Relaxed structures from a DFT study of an N vacancy near the interface of Si3N4 on the polar faces of GaN

They can include metastable forms and reference structures, such as a clean host or a free molecule. Learned potentials proposed many of the starting structures, and made any amorphous part.

A periodic cell (Ga75H21N145Si50, charge +3), relaxed in r2SCAN:
291
Lattice="11.4786 0 0 -0.4415 11.4701 0 -0.2932 -0.2245 23.9293" pbc="T T T"
H 7.259 10.299 0.025
N 10.154 1.228 0.449
N 0.026 6.631 0.549
N 9.178 4.404 0.689
N 1.684 0.434 0.843
N 6.99 1.968 0.795
N 3.838 2.714 0.841
N 0.755 3.565 0.844
N 6.127 4.983 0.765
N 2.165 8.859 0.836
N 10.536 9.637 0.79
N 4.3 11.094 0.779
N 3.053 5.778 0.866
N 8.303 7.357 0.933
N 5.264 8.081 0.897
N 7.417 10.404 1.016
Ga 8.732 2.5 1.255
Ga 9.231 10.971 1.324
Ga 6.529 0.276 1.444
Ga 0.401 1.677 1.362
Ga 5.691 3.173 1.41
Ga 10.945 4.875 1.425
Ga 4.748 6.266 1.413
Ga 1.783 7.032 1.366
Ga 10.131 7.844 1.355
Ga 0.84 10.185 1.387
Ga 3.37 0.902 1.457
Ga 2.581 4.088 1.465
Ga 7.842 5.564 1.462
Ga 3.916 9.34 1.491
Ga 6.996 8.615 1.564
N 0.355 1.745 3.34
N 8.797 2.509 3.273
N 10.968 4.838 3.347
N 10.106 7.852 3.322
N 9.222 10.942 3.307
N 6.535 0.202 3.401
N 3.475 0.953 3.408
N 5.657 3.265 3.372
N 2.572 4.006 3.409
N 7.876 5.555 3.386
N 4.816 6.321 3.387
N 1.693 7.094 3.357
N 3.911 9.37 3.413
N 0.814 10.128 3.367
N 7.005 8.616 3.472
Ga 1.683 0.457 3.977
Ga 10.092 1.244 3.986
Ga 7.014 2.001 3.952
Ga 3.904 2.739 4.02
Ga 0.805 3.513 3.989
Ga 9.211 4.271 3.977
Ga 6.103 5.034 4.014
Ga 3.026 5.81 3.972
Ga -0.05 6.607 4.013
Ga 8.352 7.339 4.016
Ga 5.229 8.088 4.05
Ga 2.125 8.868 4.011
Ga 10.532 9.652 3.973
Ga 7.456 10.434 3.999
Ga 4.347 11.163 4.048
N 7.014 1.996 5.934
N 9.22 4.282 5.939
N 3.028 5.811 5.947
N 1.692 0.467 5.96
N 10.097 1.234 5.961
N 3.909 2.752 5.979
N 0.815 3.515 5.954
N 6.122 5.039 5.966
N -0.061 6.591 5.977
N 8.348 7.351 5.975
N 5.229 8.104 5.994
N 2.136 8.886 5.971
N 10.532 9.654 5.953
N 7.456 10.424 5.962
N 4.349 11.17 6.001
Ga 6.564 0.222 6.585
Ga 3.451 0.976 6.603
Ga 0.385 1.738 6.61
Ga 8.767 2.501 6.577
Ga 5.68 3.25 6.578
Ga 2.583 4.029 6.582
Ga 10.987 4.788 6.57
Ga 7.889 5.554 6.551
Ga 4.79 6.306 6.58
Ga 1.726 7.095 6.571
Ga 10.109 7.883 6.587
Ga 7.003 8.638 6.556
Ga 3.9 9.383 6.595
Ga 0.82 10.164 6.595
Ga 9.215 10.926 6.588
N 8.77 2.512 8.547
N 5.679 3.246 8.546
N 11.008 4.79 8.54
N 7.891 5.568 8.512
N 4.8 6.299 8.542
N 1.738 7.103 8.53
N 6.996 8.644 8.522
N 3.897 9.375 8.549
N 6.559 0.212 8.563
N 3.453 0.98 8.572
N 0.397 1.732 8.6
N 2.586 4.026 8.556
N 10.118 7.907 8.597
N 0.829 10.167 8.595
N 9.214 10.928 8.574
Ga 9.227 4.306 9.117
Ga 6.13 5.023 9.134
Ga -0.014 6.58 9.082
Ga 8.31 7.36 9.066
Ga 5.229 8.095 9.112
Ga 4.33 11.162 9.148
Ga 10.095 1.246 9.187
Ga 7.007 1.993 9.182
Ga 3.91 2.76 9.191
Ga 0.847 3.513 9.223
Ga 3.031 5.803 9.169
Ga 2.144 8.876 9.199
Ga 10.556 9.721 9.198
Ga 7.443 10.415 9.174
Ga 1.723 0.463 9.269
N 8.341 7.392 11.046
N 10.076 1.25 11.138
N 9.243 4.364 11.066
N 6.157 5.006 11.11
N 3.02 5.807 11.129
N -0.016 6.634 11.051
N 5.244 8.063 11.065
N 4.29 11.121 11.099
N 7.019 1.981 11.17
N 3.916 2.771 11.164
N 0.842 3.526 11.242
N 2.149 8.857 11.176
N 7.436 10.403 11.161
N 1.737 0.439 11.279
Ga 10.122 7.909 11.361
N 10.552 9.739 11.424
Ga 7.893 5.614 11.639
Ga 6.486 0.176 11.708
Ga 8.799 2.582 11.697
Ga 11.011 4.87 11.672
Ga 4.806 6.269 11.681
Ga 6.981 8.613 11.669
Ga 3.939 9.319 11.703
Ga 3.515 0.987 11.826
Ga 0.361 1.712 11.849
Ga 5.686 3.233 11.765
Ga 1.726 7.076 11.77
Ga 2.617 4.052 11.884
Ga 9.111 11.031 11.879
Ga 0.951 10.129 12.019
H 0.202 1.473 13.382
N 6.077 -0.037 13.534
H 3.902 1.184 13.462
N 9.016 3.005 13.556
N 10.847 5.308 13.589
N 8.191 5.822 13.584
N 4.978 6.134 13.599
N 6.862 8.288 13.575
N 1.528 7.161 13.729
N 4.034 8.768 13.74
N 5.559 3.174 13.84
N 2.932 4.279 13.773
N 9.007 0.028 13.931
N 1.526 9.837 13.969
H 6.525 3.385 14.11
Si 9.282 4.617 14.077
H 4.301 9.713 14.072
Si 5.362 7.659 14.197
H 0.211 4.022 14.252
Si 4.542 4.657 14.327
Si 7.967 7.277 14.3
Si 5.486 1.311 14.509
H 0.522 2.443 14.544
Si 0.255 6.429 14.483
Si 2.421 8.434 14.505
H 9.3 11.009 14.488
Si 6.933 11.229 14.614
Si 8.803 1.749 14.692
N 0.521 3.366 15.011
N 7.207 1.424 15.216
Si 2.22 3.858 15.239
Si 0.857 10.616 15.266
N 1.449 0.827 15.529
N 9.235 4.378 15.744
N 10.639 10.604 15.704
N 3.343 2.694 15.832
N 8.509 7.9 15.783
N 4.613 0.427 15.894
N 10.062 1.823 15.925
N 5.706 7.665 15.895
N 6.586 10.209 15.915
N -0.343 6.756 16.041
N 4.657 4.819 16.057
Si 10.556 3.423 16.214
N 2.811 8.039 16.166
Si -0.175 0.756 16.335
Si 2.982 1.14 16.302
N 1.893 5.236 16.315
H 9.115 5.147 16.395
Si 7.029 8.653 16.448
Si 9.831 7.57 16.902
Si 4.381 7.921 16.922
N 1.301 10.034 16.892
Si 5.254 10.879 16.929
Si 4.502 3.33 16.977
H 6.394 2.075 17.058
Si 3.413 5.399 17.17
Si 0.494 5.678 17.234
Si -0.347 10.171 17.331
N 4.254 9.567 17.534
N -0.383 4.137 17.628
Si 2.515 9.166 17.626
N 5.654 2.351 17.709
H 6.824 6.019 17.8
N 2.557 1.345 17.934
N 10.31 8.88 17.937
N -0.163 0.284 18.03
N 9.403 6.398 18.051
N 4.04 6.68 18.087
N 7.106 8.762 18.14
N 6.839 0.124 18.169
N 3.418 4.001 18.151
H 2.051 0.597 18.384
N 0.61 6.709 18.604
H 8.675 2.11 18.798
Si 7.922 5.963 18.782
Si 2.646 2.722 18.946
Si 7.359 10.364 18.889
N 9.633 2.168 19.131
Si 10.047 3.838 19.1
Si 5.879 1.272 19.159
N 8.354 4.403 19.329
N 2.09 8.833 19.334
Si 10.558 6.482 19.384
Si 10.351 0.653 19.464
N 8.969 10.642 19.504
Si 6.497 8.109 19.723
Si 10.094 9.27 19.66
Si 4.272 6.252 19.83
N 4.957 -0.083 19.938
N 1.287 3.011 19.98
Si 1.606 7.253 19.974
N 3.829 2.284 20.083
N 5.418 4.88 20.137
N 10.924 4.95 20.074
N 7.496 6.839 20.221
N 2.565 5.843 20.279
N 9.882 7.739 20.305
N 4.886 7.904 20.251
N 6.624 9.739 20.308
N 6.401 2.46 20.362
Si 7.109 4.025 20.443
N 2.129 0.309 20.504
Si 1.125 4.635 20.639
N -0.04 9.87 20.592
Si 1.709 10.055 20.594
Si 3.764 0.729 20.793
Si 4.892 3.353 20.759
Si 4.766 9.726 20.805
Si 1.118 1.578 21.077
H -0.403 10.676 21.121
N 10.981 0.907 21.155
Si 8.683 7.345 21.477
H 0.155 8.22 21.522
N 0.692 7.354 21.561
N 3.126 9.864 21.673
Si 7.246 10.082 21.919
N 8.353 0.271 22.144
N 7.355 4.299 22.171
N 0.763 4.82 22.332
N 8.191 8.728 22.301
N 4.507 3.63 22.407
N 9.541 6.012 22.36
N 5.517 10.135 22.396
H 7.55 0.811 22.492
N 4.071 0.934 22.463
Si 9.789 1.244 22.525
N 1.669 2.293 22.545
N 10.112 3.021 22.518
H 5.481 6.11 22.55
Si -0.172 6.229 22.669
Si 8.961 4.383 22.845
Si 5.777 4.718 22.95
Si 4.044 10.823 22.964
Si 3.423 2.399 23.055
Si 0.37 3.341 23.056
H 1.93 8.633 23.743
H 10.177 9.398 23.698
H 5.012 7.911 23.807
H 7.954 7.285 23.852

A periodic cell (Ga75H21N145Si50, charge +2, net moment 1 μB), relaxed in r2SCAN:
291
Lattice="11.4786 0 0 -0.4415 11.4701 0 -0.2932 -0.2245 23.9293" pbc="T T T"
H 7.287 10.284 0.022
N 10.162 1.223 0.451
N 0.032 6.625 0.562
N 9.183 4.398 0.69
N 1.691 0.428 0.845
N 6.999 1.964 0.796
N 3.847 2.711 0.838
N 6.135 4.98 0.765
N 2.172 8.853 0.838
N 10.545 9.631 0.794
N 4.307 11.094 0.764
N 0.762 3.558 0.851
N 3.061 5.772 0.87
N 8.311 7.353 0.939
N 5.271 8.077 0.9
N 7.427 10.398 1.014
Ga 8.742 2.494 1.26
Ga 9.24 10.966 1.33
Ga 6.537 0.269 1.439
Ga 0.408 1.671 1.37
Ga 5.699 3.168 1.413
Ga 10.951 4.868 1.432
Ga 4.755 6.262 1.42
Ga 1.791 7.027 1.376
Ga 10.139 7.839 1.365
Ga 0.849 10.179 1.395
Ga 3.378 0.899 1.457
Ga 2.589 4.082 1.472
Ga 7.85 5.558 1.468
Ga 3.924 9.341 1.489
Ga 7.004 8.611 1.569
N 0.366 1.738 3.349
N 8.808 2.503 3.278
N 10.116 7.846 3.327
N 9.232 10.935 3.31
N 6.546 0.195 3.399
N 3.485 0.947 3.408
N 5.667 3.259 3.374
N 2.581 4 3.416
N 10.977 4.831 3.352
N 7.886 5.547 3.39
N 4.825 6.315 3.393
N 1.703 7.088 3.363
N 3.92 9.365 3.413
N 0.826 10.121 3.371
N 7.014 8.611 3.475
Ga 1.694 0.448 3.99
Ga 10.102 1.235 3.998
Ga 7.025 1.994 3.958
Ga 3.914 2.732 4.028
Ga 0.814 3.507 4.003
Ga 9.222 4.265 3.99
Ga 6.114 5.028 4.023
Ga 3.035 5.806 3.987
Ga -0.04 6.601 4.024
Ga 8.363 7.333 4.024
Ga 2.134 8.861 4.025
Ga 10.543 9.646 3.984
Ga 7.467 10.428 4.008
Ga 5.238 8.083 4.058
Ga 4.358 11.157 4.053
N 7.028 1.988 5.937
N 9.235 4.275 5.949
N 1.704 0.454 5.97
N 10.109 1.222 5.969
N 3.922 2.743 5.984
N 0.824 3.51 5.966
N 6.134 5.032 5.971
N 3.035 5.807 5.96
N -0.05 6.584 5.978
N 8.361 7.343 5.975
N 5.241 8.096 5.998
N 2.144 8.875 5.984
N 10.545 9.646 5.953
N 7.472 10.416 5.968
N 4.362 11.16 6.003
Ga 6.578 0.212 6.596
Ga 3.464 0.965 6.614
Ga 0.397 1.729 6.622
Ga 8.782 2.493 6.59
Ga 5.694 3.242 6.59
Ga 2.595 4.022 6.594
Ga 11 4.792 6.597
Ga 7.903 5.549 6.567
Ga 4.802 6.298 6.594
Ga 1.726 7.086 6.601
Ga 10.122 7.877 6.604
Ga 7.018 8.628 6.57
Ga 3.91 9.373 6.607
Ga 0.825 10.151 6.624
Ga 9.233 10.911 6.612
N 7.911 5.562 8.519
N 7.015 8.632 8.526
N 6.573 0.203 8.568
N 3.467 0.966 8.578
N 0.411 1.724 8.605
N 8.788 2.503 8.554
N 5.697 3.238 8.553
N 2.602 4.016 8.561
N 11.023 4.803 8.566
N 4.812 6.286 8.551
N 1.73 7.09 8.562
N 10.131 7.904 8.577
N 3.91 9.362 8.556
N 0.832 10.148 8.618
N 9.238 10.908 8.591
Ga 9.244 4.3 9.135
Ga 8.349 7.358 9.098
Ga 5.249 8.083 9.12
Ga 10.11 1.229 9.199
Ga 7.025 1.984 9.194
Ga 3.927 2.747 9.198
Ga 0.858 3.508 9.226
Ga 6.154 5.018 9.151
Ga 3.037 5.797 9.185
Ga -0.036 6.608 9.163
Ga 2.158 8.863 9.224
Ga 7.463 10.403 9.183
Ga 4.344 11.148 9.162
Ga 1.733 0.447 9.28
Ga 10.563 9.677 9.281
N 8.35 7.379 11.035
N 10.093 1.242 11.146
N 9.27 4.351 11.08
N 6.187 4.992 11.123
N 3.029 5.796 11.139
N -0.051 6.667 11.14
N 5.259 8.047 11.063
N 4.309 11.104 11.107
N 7.04 1.972 11.18
N 3.937 2.753 11.164
N 0.857 3.516 11.231
N 2.175 8.837 11.196
N 7.453 10.397 11.162
N 1.753 0.426 11.282
N 10.567 9.729 11.424
Ga 6.505 0.165 11.713
Ga 8.822 2.576 11.717
Ga 11.037 4.873 11.67
Ga 7.926 5.61 11.682
Ga 4.824 6.256 11.684
Ga 10.063 7.901 11.73
Ga 6.996 8.599 11.671
Ga 3.968 9.298 11.727
Ga 3.531 0.969 11.846
Ga 5.704 3.223 11.771
Ga 1.726 7.061 11.815
Ga 0.379 1.702 11.85
Ga 2.631 4.033 11.868
Ga 9.133 11.019 11.889
Ga 0.969 10.11 12.024
H 0.229 1.487 13.386
N 6.103 -0.03 13.541
H 3.882 1.154 13.459
N 9.049 2.99 13.574
N 8.349 5.844 13.587
N 5.019 6.095 13.593
N 6.962 8.263 13.563
N 11.069 5.13 13.686
N 4.145 8.735 13.747
N 2.913 4.232 13.765
N 1.654 7.111 13.761
N 9.032 0.014 13.935
N 5.565 3.154 13.855
H 0.075 4.248 13.918
N 1.599 9.795 13.961
H 6.527 3.395 14.118
Si 9.336 4.594 14.124
Si 8.369 7.465 14.099
H 4.423 9.677 14.076
Si 5.5 7.599 14.2
Si 4.525 4.638 14.314
Si 5.539 1.312 14.536
H 0.427 2.451 14.532
Si 2.523 8.408 14.482
H 9.323 10.988 14.49
Si 6.961 11.211 14.614
Si 8.835 1.734 14.716
Si 0.637 6.238 14.743
N 7.235 1.411 15.232
N 0.56 3.212 15.208
Si 2.179 3.724 15.202
Si 0.915 10.546 15.267
N 1.53 0.745 15.514
N 10.693 10.574 15.695
N 3.386 2.666 15.814
N 9.281 4.329 15.781
N 8.585 7.931 15.769
N 4.659 0.415 15.907
N 5.766 7.63 15.908
N 6.617 10.185 15.909
N 10.064 1.766 15.958
N 4.606 4.846 16.039
N 1.773 5.284 16.146
N -0.312 6.732 16.084
Si 10.623 3.365 16.232
N 2.866 7.994 16.161
Si -0.106 0.742 16.297
Si 3.027 1.111 16.299
H 9.141 5.102 16.421
Si 7.098 8.615 16.414
Si 9.862 7.577 16.892
Si 4.439 7.911 16.91
N 1.335 9.974 16.903
Si 5.293 10.856 16.92
Si 4.458 3.369 16.977
H 6.357 2.141 17.054
Si 3.343 5.46 17.082
Si 0.425 5.645 17.291
Si -0.313 10.159 17.329
N 4.289 9.549 17.532
Si 2.554 9.122 17.637
N 5.62 2.395 17.72
N 11.09 4.115 17.675
H 6.841 6.021 17.799
N 2.561 1.351 17.922
N -0.124 0.275 18.018
N 10.354 8.871 17.955
N 3.279 4.048 18.074
N 9.425 6.409 18.062
N 4.014 6.677 18.072
N 7.14 8.763 18.124
N 6.861 0.135 18.158
H 2.051 0.602 18.366
N 0.628 6.679 18.646
H 8.731 2.083 18.691
Si 7.94 5.965 18.777
Si 2.603 2.74 18.922
Si 7.383 10.364 18.871
Si 5.895 1.28 19.137
N 9.635 2.153 19.15
Si 10.047 3.827 19.124
N 8.355 4.398 19.326
N 2.11 8.816 19.349
Si 10.378 0.644 19.447
Si 10.558 6.486 19.41
N 8.991 10.639 19.5
Si 6.515 8.113 19.698
Si 10.118 9.27 19.657
Si 4.271 6.251 19.808
N 4.959 -0.061 19.917
N 1.259 3.008 19.983
Si 1.621 7.245 20.004
N 3.798 2.329 20.064
N 5.415 4.88 20.112
N 10.908 4.95 20.106
N 7.507 6.84 20.218
N 4.901 7.904 20.224
N 2.581 5.839 20.31
N 9.894 7.748 20.326
N 6.633 9.746 20.29
N 6.389 2.462 20.357
Si 7.108 4.022 20.433
N 2.139 0.314 20.498
N -0.019 9.866 20.601
Si 1.726 10.056 20.59
Si 4.884 3.366 20.747
Si 1.116 4.632 20.651
Si 3.769 0.763 20.764
Si 4.777 9.733 20.785
Si 1.122 1.575 21.079
H -0.385 10.669 21.134
N 10.991 0.901 21.157
Si 8.682 7.35 21.48
H 0.169 8.222 21.543
N 0.701 7.353 21.587
N 3.14 9.863 21.665
Si 7.25 10.087 21.904
N 8.36 0.271 22.143
N 7.358 4.294 22.164
N 0.765 4.819 22.347
N 8.184 8.73 22.304
N 4.08 0.945 22.44
N 4.512 3.636 22.402
N 9.54 6.015 22.373
N 5.525 10.147 22.377
H 7.558 0.811 22.492
Si 9.798 1.24 22.519
N 1.675 2.293 22.546
N 10.118 3.017 22.521
H 5.493 6.108 22.546
Si -0.17 6.228 22.683
Si 8.964 4.381 22.845
Si 5.784 4.715 22.95
Si 4.051 10.831 22.944
Si 3.431 2.401 23.049
Si 0.375 3.336 23.063
H 1.934 8.625 23.745
H 10.187 9.393 23.702
H 5.02 7.904 23.809
H 7.963 7.278 23.857

A periodic cell (Ga75H21N145Si50, charge +2, net moment 1 μB), relaxed in r2SCAN:
291
Lattice="11.4786 0 0 -0.4415 11.4701 0 -0.2932 -0.2245 23.9293" pbc="T T T"
H 7.259 10.294 0.027
N 10.166 1.226 0.449
N 0.039 6.626 0.55
N 9.191 4.401 0.692
N 1.693 0.428 0.848
N 7.001 1.962 0.803
N 3.848 2.709 0.845
N 0.769 3.562 0.844
N 6.139 4.977 0.771
N 2.174 8.853 0.84
N 10.546 9.631 0.792
N 4.311 11.086 0.785
N 3.064 5.772 0.873
N 8.312 7.351 0.935
N 5.273 8.075 0.903
N 7.426 10.398 1.017
Ga 8.745 2.495 1.256
Ga 9.24 10.968 1.323
Ga 0.411 1.674 1.364
Ga 5.7 3.167 1.414
Ga 10.957 4.87 1.426
Ga 4.759 6.259 1.419
Ga 1.792 7.026 1.371
Ga 10.142 7.837 1.356
Ga 0.849 10.179 1.391
Ga 6.538 0.269 1.45
Ga 3.38 0.897 1.459
Ga 2.591 4.081 1.47
Ga 7.853 5.557 1.466
Ga 3.924 9.334 1.497
Ga 7.006 8.61 1.566
N 0.363 1.738 3.345
N 8.805 2.502 3.278
N 10.975 4.829 3.349
N 10.113 7.843 3.322
N 9.228 10.934 3.307
N 6.541 0.193 3.407
N 3.481 0.944 3.411
N 5.662 3.257 3.376
N 2.577 3.998 3.415
N 7.883 5.546 3.39
N 4.822 6.313 3.393
N 1.699 7.087 3.361
N 3.916 9.361 3.42
N 0.821 10.12 3.37
N 7.011 8.609 3.474
Ga 1.689 0.447 3.986
Ga 10.099 1.233 3.992
Ga 7.02 1.993 3.958
Ga 3.909 2.73 4.027
Ga 0.81 3.505 3.998
Ga 9.218 4.263 3.985
Ga 6.11 5.026 4.021
Ga 3.031 5.803 3.982
Ga -0.044 6.599 4.019
Ga 8.359 7.331 4.02
Ga 2.128 8.859 4.023
Ga 10.538 9.644 3.977
Ga 7.464 10.425 4.007
Ga 5.236 8.08 4.058
Ga 4.352 11.154 4.055
N 7.016 1.984 5.937
N 9.224 4.272 5.947
N 1.694 0.453 5.968
N 10.101 1.219 5.966
N 3.91 2.739 5.983
N 0.816 3.506 5.962
N 6.124 5.029 5.97
N 3.028 5.803 5.956
N -0.059 6.58 5.978
N 8.351 7.341 5.973
N 5.234 8.094 6
N 2.135 8.873 5.982
N 10.535 9.643 5.95
N 7.462 10.412 5.969
N 4.35 11.158 6.006
Ga 6.566 0.208 6.593
Ga 3.453 0.963 6.615
Ga 0.387 1.727 6.619
Ga 8.77 2.487 6.582
Ga 5.681 3.238 6.586
Ga 2.586 4.019 6.591
Ga 10.989 4.783 6.588
Ga 7.891 5.548 6.56
Ga 4.791 6.296 6.591
Ga 1.721 7.082 6.591
Ga 10.111 7.875 6.596
Ga 7.009 8.624 6.571
Ga 3.901 9.371 6.606
Ga 0.816 10.15 6.616
Ga 9.223 10.909 6.606
N 8.769 2.492 8.547
N 5.676 3.233 8.549
N 7.89 5.563 8.516
N 4.796 6.285 8.548
N 7.002 8.627 8.531
N 6.556 0.194 8.565
N 3.451 0.964 8.581
N 0.397 1.721 8.605
N 2.588 4.014 8.56
N 11.005 4.787 8.559
N 1.724 7.086 8.552
N 10.117 7.899 8.575
N 3.897 9.357 8.556
N 0.819 10.148 8.612
N 9.223 10.905 8.587
Ga 9.217 4.29 9.115
Ga 6.13 5.011 9.143
Ga -0.043 6.593 9.124
Ga 8.334 7.354 9.096
Ga 5.234 8.079 9.124
Ga 10.097 1.227 9.196
Ga 7.001 1.977 9.184
Ga 3.907 2.746 9.207
Ga 0.85 3.502 9.229
Ga 3.026 5.791 9.184
Ga 2.143 8.861 9.214
Ga 7.447 10.402 9.183
Ga 4.327 11.144 9.164
Ga 1.718 0.445 9.284
Ga 10.55 9.68 9.262
N 10.075 1.237 11.144
N 9.219 4.338 11.057
N 6.152 4.984 11.111
N 3.019 5.792 11.142
N -0.053 6.633 11.092
N 8.347 7.379 11.053
N 5.245 8.043 11.07
N 4.284 11.098 11.109
N 7.006 1.962 11.163
N 3.907 2.755 11.173
N 0.845 3.515 11.241
N 2.15 8.835 11.187
N 7.436 10.395 11.163
N 1.728 0.423 11.284
N 10.55 9.722 11.424
Ga 10.987 4.84 11.622
Ga 10.091 7.885 11.645
Ga 6.48 0.159 11.713
Ga 8.783 2.558 11.694
Ga 7.883 5.604 11.656
Ga 4.808 6.25 11.699
Ga 6.982 8.601 11.674
Ga 3.942 9.292 11.726
Ga 5.676 3.213 11.774
Ga 1.714 7.053 11.775
Ga 3.506 0.967 11.857
Ga 0.36 1.704 11.862
Ga 2.618 4.041 11.919
Ga 9.114 11.017 11.893
Ga 0.952 10.111 12.028
H 0.205 1.517 13.399
N 6.094 -0.025 13.543
H 3.835 1.141 13.456
N 8.966 2.97 13.551
N 10.847 5.194 13.584
N 8.189 5.815 13.591
N 5.026 6.1 13.603
N 6.93 8.288 13.574
N 1.486 7.125 13.736
N 4.068 8.707 13.744
N 2.944 4.288 13.798
N 9.023 0.005 13.937
N 5.571 3.14 13.853
H 0.007 4.463 14.024
N 1.557 9.799 13.971
H 6.541 3.366 14.098
Si 9.201 4.566 14.092
H 4.309 9.65 14.097
Si 8.233 7.391 14.175
Si 5.449 7.615 14.206
Si 4.555 4.641 14.354
Si 0.026 6.637 14.369
Si 5.546 1.314 14.549
H 0.453 2.626 14.457
Si 2.437 8.384 14.509
H 9.32 10.988 14.496
Si 6.95 11.201 14.617
Si 8.825 1.725 14.713
N 0.543 3.404 15.121
N 7.236 1.394 15.249
Si 2.184 3.88 15.265
Si 0.899 10.596 15.266
N 1.51 0.803 15.506
N 10.674 10.618 15.682
N 3.37 2.719 15.838
N 9.232 4.348 15.751
N 8.53 7.917 15.79
N 4.644 0.436 15.9
N 10.093 1.828 15.909
N 5.723 7.649 15.907
N 6.596 10.188 15.917
N -0.362 6.778 16.019
N 4.709 4.821 16.08
Si 10.621 3.439 16.186
N 2.831 8.035 16.171
Si -0.115 0.784 16.291
Si 3.014 1.161 16.289
H 9.079 5.12 16.389
N 1.95 5.247 16.381
Si 7.051 8.623 16.438
Si 9.829 7.59 16.907
Si 4.401 7.917 16.921
N 1.308 10.018 16.897
Si 5.274 10.868 16.929
Si 4.538 3.328 16.981
H 6.426 2.056 17.063
Si 3.454 5.385 17.199
Si 0.522 5.702 17.206
Si -0.343 10.19 17.315
N 4.267 9.565 17.537
N 11.087 4.184 17.622
Si 2.529 9.162 17.624
N 5.692 2.346 17.715
H 6.824 6.027 17.819
N 2.586 1.347 17.928
N 10.32 8.902 17.939
N -0.14 0.305 18.005
N 9.403 6.421 18.06
N 4.074 6.684 18.1
N 7.121 8.759 18.14
N 6.861 0.115 18.17
N 3.485 3.991 18.184
H 2.062 0.6 18.36
N 0.613 6.733 18.591
H 8.722 2.124 18.718
Si 7.931 5.974 18.788
Si 2.676 2.72 18.945
Si 7.384 10.359 18.884
N 9.652 2.187 19.122
Si 10.065 3.862 19.076
Si 5.911 1.268 19.159
N 8.367 4.414 19.333
N 2.112 8.837 19.34
Si 10.373 0.671 19.437
Si 10.569 6.496 19.375
N 8.992 10.658 19.5
Si 6.515 8.114 19.721
Si 10.116 9.283 19.657
Si 4.29 6.261 19.834
N 4.982 -0.08 19.947
N 1.307 3.017 19.973
Si 1.615 7.258 19.962
N 3.837 2.284 20.106
N 10.938 4.965 20.075
N 5.436 4.887 20.159
N 7.51 6.846 20.234
N 2.574 5.848 20.272
N 9.9 7.753 20.308
N 4.906 7.912 20.263
N 6.65 9.742 20.311
N 6.416 2.464 20.367
Si 7.126 4.029 20.444
N 2.15 0.31 20.507
Si 1.137 4.64 20.629
N -0.02 9.877 20.597
Si 1.727 10.056 20.594
Si 3.785 0.727 20.8
Si 4.907 3.355 20.762
Si 4.788 9.727 20.807
N 10.998 0.921 21.142
Si 1.138 1.585 21.067
H -0.381 10.69 21.117
Si 8.701 7.354 21.476
H 0.17 8.223 21.525
N 0.708 7.357 21.562
N 3.146 9.867 21.677
Si 7.268 10.085 21.919
N 8.372 0.274 22.145
N 7.371 4.297 22.177
N 0.78 4.821 22.329
N 8.213 8.734 22.312
N 4.524 3.628 22.415
N 9.556 6.016 22.363
N 5.538 10.137 22.401
H 7.569 0.814 22.493
N 4.087 0.931 22.473
Si 9.808 1.248 22.513
N 1.684 2.292 22.544
N 10.129 3.024 22.522
H 5.5 6.112 22.564
Si -0.156 6.229 22.663
Si 8.976 4.385 22.846
Si 5.793 4.716 22.952
Si 4.061 10.819 22.966
Si 3.438 2.397 23.055
Si 0.387 3.342 23.053
H 1.939 8.628 23.747
H 10.185 9.392 23.7
H 5.019 7.904 23.812
H 7.964 7.278 23.854
